Relaxed structures from a DFT study of these cases:
- the reaction Mg(CH3CN)* + CH3CN(g) → Mg(CH3CN)2* at a top Mg atom (originally bonded to 5 Cl) on MgCl2(10-14)
- the reaction Mg(CH3CN)2* + 2 Cl* → Mg vacancy + MgCl2(CH3CN)2(g) at a top Mg atom (originally bonded to 5 Cl) on MgCl2(10-14)
- the reaction Mg* + 2 Cl* → Mg vacancy + MgCl2(g) at a top Mg atom (originally bonded to 5 Cl) on MgCl2(10-14)
- the reaction Mg* + 2 Cl* + 2 CH3CN(g) → Mg vacancy + MgCl2(CH3CN)2(g) at a top Mg atom (originally bonded to 5 Cl) on MgCl2(10-14)
- the etch reaction MgCl2(s) + 2 CH3CN(g) → MgCl2(CH3CN)2(g) of bulk MgCl2 (R-3m)
- a top Mg atom (originally bonded to 5 Cl) carrying 1 CH3CN on MgCl2(10-14)
- a top Mg atom (originally bonded to 5 Cl) carrying 2 CH3CN on MgCl2(10-14)

They can include metastable forms and reference structures, such as a clean host or a free molecule. Learned potentials proposed many of the starting structures, and made any amorphous part.

A slab (4 C, 48 Cl, 6 H, 24 Mg and 2 N atoms), relaxed in r2SCAN+rVV10 with the first 18 atoms held:
84
Lattice="13.0282 0 0 -5.1109 11.9838 0 0 0 27.5" pbc="T T F"
Cl 9.892 1.832 6.002
Cl 6.869 3.83 6.003
Cl 3.846 5.826 6.003
Cl 0.823 7.823 6.002
Cl -2.2 9.82 6
Cl 7.805 11.818 6
Cl 5.068 1.102 6.438
Cl 2.045 3.099 6.439
Cl -0.978 5.096 6.438
Cl 9.027 7.093 6.437
Cl 6.004 9.091 6.437
Cl 2.981 11.088 6.437
Mg 7.574 1.609 6.532
Mg 4.551 3.606 6.533
Mg 1.528 5.603 6.533
Mg -1.496 7.6 6.531
Mg 8.51 9.597 6.531
Mg 5.486 11.595 6.531
Mg 4.971 0.954 8.915
Mg 1.933 2.933 8.92
Mg -1.104 4.911 8.931
Mg 8.912 6.912 8.929
Cl 3.437 8.515 8.948
Mg 5.895 8.924 8.912
Cl 0.423 10.507 8.93
Mg 2.88 10.939 8.911
Cl 2.524 0.512 8.955
Cl 7.437 1.406 8.965
Cl -0.524 2.495 8.986
Cl 4.415 3.394 8.963
Cl 9.47 4.486 9.022
Cl 1.376 5.377 8.956
Cl 6.464 6.495 8.991
Cl -1.646 7.366 8.955
Cl 8.365 9.373 8.951
Cl 5.344 11.388 8.955
Cl 4.909 0.819 11.438
Cl 1.885 2.828 11.428
Cl -1.146 4.825 11.446
Cl 3.924 5.994 11.428
Cl 8.864 6.855 11.444
Cl 0.896 7.936 11.392
Cl 5.821 8.865 11.408
Cl -2.116 9.93 11.398
Mg 0.346 10.377 11.416
Cl 2.785 10.833 11.425
Cl 7.925 11.924 11.421
Mg 2.456 0.416 11.459
Mg -0.586 2.399 11.51
Mg 6.41 6.429 11.512
Mg 3.379 8.424 11.457
Cl 9.995 1.953 11.629
Mg 9.402 4.389 11.556
Cl 6.959 4.027 11.738
Mg 3.781 5.792 13.843
Mg 0.746 7.67 13.8
Mg -2.276 9.67 13.802
Mg 7.756 11.687 13.831
Cl 3.188 8.278 13.949
Cl 0.232 10.187 13.921
Cl 2.389 0.193 13.955
Cl -0.524 2.189 13.985
Cl 9.392 4.317 14.013
Cl 6.193 6.574 14.002
Mg 9.976 1.781 14.169
Cl 4.565 3.589 14.217
Cl 5.454 11.421 14.299
N 7.873 1.428 14.412
Mg 6.914 4.274 14.4
Cl 1.474 5.486 14.395
Cl -1.556 7.474 14.397
Cl 8.469 9.479 14.409
C 6.926 1.178 15.02
H 4.883 0.848 15.193
C 5.768 0.91 15.825
N 10.15 2.237 16.234
H 0.8 11.953 16.356
H 5.662 1.744 16.525
Cl 7.075 4.078 16.697
C 10.078 2.928 17.149
H 9.864 4.833 17.896
C 10.018 3.821 18.273
H 10.945 3.768 18.844
H 9.166 3.562 18.9

A slab (4 C, 48 Cl, 6 H, 24 Mg and 2 N atoms), relaxed in r2SCAN+rVV10 with the first 18 atoms held:
84
Lattice="13.0282 0 0 -5.1109 11.9838 0 0 0 27.5" pbc="T T F"
Cl 9.892 1.832 6.002
Cl 6.869 3.83 6.003
Cl 3.846 5.826 6.003
Cl 0.823 7.823 6.002
Cl -2.2 9.82 6
Cl 7.805 11.818 6
Cl 5.068 1.102 6.438
Cl 2.045 3.099 6.439
Cl -0.978 5.096 6.438
Cl 9.027 7.093 6.437
Cl 6.004 9.091 6.437
Cl 2.981 11.088 6.437
Mg 7.574 1.609 6.532
Mg 4.551 3.606 6.533
Mg 1.528 5.603 6.533
Mg -1.496 7.6 6.531
Mg 8.51 9.597 6.531
Mg 5.486 11.595 6.531
Mg 4.961 0.945 8.903
Mg 1.91 2.921 8.929
Cl 6.45 6.521 8.948
Mg 8.923 6.907 8.921
Mg 5.901 8.944 8.902
Cl 0.433 10.497 8.942
Mg 2.889 10.947 8.91
Cl 2.512 0.495 8.959
Cl 7.431 1.398 8.962
Cl -0.521 2.5 9.036
Cl 4.394 3.384 8.958
Cl 9.494 4.499 9.025
Mg -1.096 4.906 8.954
Cl 1.379 5.378 8.961
Cl -1.634 7.372 8.956
Cl 3.438 8.513 8.951
Cl 8.37 9.377 8.952
Cl 5.349 11.39 8.959
Cl 4.898 0.823 11.417
Cl 1.88 2.809 11.444
Cl 6.897 4.021 11.425
Mg 6.409 6.449 11.443
Cl 8.849 6.854 11.416
Cl 0.901 7.939 11.426
Mg 3.378 8.411 11.442
Cl 5.812 8.855 11.418
Cl -2.083 9.908 11.423
Mg 0.37 10.402 11.423
Cl 2.807 10.822 11.436
Mg 2.451 0.409 11.462
Cl -1.126 4.856 11.504
Cl 3.897 5.966 11.45
Cl 7.935 11.879 11.475
Cl 10.016 2.005 11.636
Mg -0.638 2.385 11.621
Mg 9.443 4.352 11.597
Mg 6.818 3.919 13.828
Mg 0.788 7.712 13.823
Mg -2.225 9.693 13.817
Mg 3.793 5.787 13.865
Cl 6.207 6.398 13.938
Mg 7.826 11.709 13.881
Cl 2.491 0.172 13.979
Cl 7.259 1.554 14.036
Cl 9.113 4.564 14.034
Cl 3.228 8.268 13.971
Cl 0.292 10.209 13.952
Cl -0.378 2.098 14.067
Cl 1.478 5.515 14.469
Cl -1.488 7.52 14.538
Cl 8.54 9.489 14.488
Cl 5.548 11.133 14.502
Cl 4.549 3.638 14.61
Mg 9.145 0.761 15.153
H -0.968 4.446 15.527
H 4.886 0.466 16.035
N 10.053 2.215 16.297
C 10.677 3.179 16.368
C -1.565 4.375 16.439
H -2.222 5.244 16.493
N 2.742 11.834 16.593
C 1.603 11.854 16.762
C 0.178 11.947 16.919
H -0.26 10.951 16.991
H -0.899 4.339 17.302
H 5.047 0.542 17.811

A slab (4 C, 48 Cl, 6 H, 24 Mg and 2 N atoms), relaxed in r2SCAN+rVV10 with the first 18 atoms held:
84
Lattice="13.0282 0 0 -5.1109 11.9838 0 0 0 27.5" pbc="T T F"
Cl 9.892 1.832 6.002
Cl 6.869 3.83 6.003
Cl 3.846 5.826 6.003
Cl 0.823 7.823 6.002
Cl -2.2 9.82 6
Cl 7.805 11.818 6
Cl 5.068 1.102 6.438
Cl 2.045 3.099 6.439
Cl -0.978 5.096 6.438
Cl 9.027 7.093 6.437
Cl 6.004 9.091 6.437
Cl 2.981 11.088 6.437
Mg 7.574 1.609 6.532
Mg 4.551 3.606 6.533
Mg 1.528 5.603 6.533
Mg -1.496 7.6 6.531
Mg 8.51 9.597 6.531
Mg 5.486 11.595 6.531
Mg 4.967 0.952 8.903
Mg 1.909 2.925 8.927
Mg 8.92 6.9 8.926
Cl 3.44 8.518 8.943
Mg 5.906 8.939 8.902
Cl 0.436 10.502 8.943
Mg 2.891 10.952 8.908
Cl 2.522 0.501 8.955
Cl 7.439 1.404 8.96
Cl -0.529 2.503 9.041
Cl 4.397 3.391 8.955
Cl 9.489 4.492 9.04
Mg -1.103 4.907 8.957
Cl 1.373 5.381 8.959
Cl 6.45 6.512 8.954
Cl -1.639 7.371 8.958
Cl 8.372 9.372 8.953
Cl 5.352 11.389 8.96
Cl 4.917 0.835 11.412
Cl 1.888 2.831 11.43
Cl 3.883 5.978 11.442
Cl 8.841 6.845 11.429
Cl 0.904 7.945 11.407
Mg 3.385 8.423 11.426
Cl 5.818 8.847 11.412
Cl -2.074 9.915 11.443
Mg 0.37 10.415 11.427
Cl 2.81 10.83 11.435
Mg 2.468 0.428 11.454
Cl 6.887 4.001 11.451
Cl -1.136 4.856 11.509
Mg 6.404 6.434 11.456
Cl -5.07 11.901 11.452
Mg -0.637 2.391 11.625
Mg 9.428 4.35 11.623
Cl 10.004 2.002 11.698
Mg 0.755 7.721 13.787
Cl 2.514 0.216 13.948
Mg 6.773 3.883 13.861
Mg 3.777 5.792 13.851
Mg -2.202 9.745 13.852
Mg 7.897 11.751 13.862
Cl 6.189 6.392 13.951
Cl 3.224 8.286 13.961
Cl 0.308 10.214 13.961
Cl -0.337 2.139 14.06
Cl 9.078 4.531 14.057
Cl 7.148 1.538 14.265
Cl 5.593 11.171 14.253
Cl 4.471 3.638 14.538
Cl 1.476 5.583 14.566
Cl -1.5 7.542 14.551
Cl 8.575 9.542 14.552
Mg 9.197 0.767 15.019
H -0.66 4.237 15.896
H -2.142 5.165 16.185
N 10.098 2.153 16.257
N 3.174 11.36 16.338
C 10.712 3.116 16.39
C -1.546 4.318 16.53
C 2.577 10.453 16.712
H 2.299 8.401 16.826
H 0.808 9.374 16.801
C 1.828 9.318 17.184
H -1.248 4.459 17.569
H 1.806 9.314 18.274

A molecule (4 C, 2 Cl, 6 H, 1 Mg and 2 N atoms), relaxed in r2SCAN+rVV10:
15
pbc="F F F"
Mg -1.02 -1.351 -0.267
Cl -2.502 -1 -1.92
Cl -0.563 -3.057 1.122
N -1.307 0.346 0.99
C -1.725 1.175 1.665
C -2.264 2.212 2.506
H -1.568 3.049 2.556
H -2.431 1.824 3.51
H -3.211 2.559 2.092
N 0.887 -0.902 -1.104
C 1.913 -0.927 -1.618
C 3.201 -0.972 -2.26
H 3.721 -0.025 -2.118
H 3.074 -1.154 -3.327
H 3.796 -1.777 -1.827
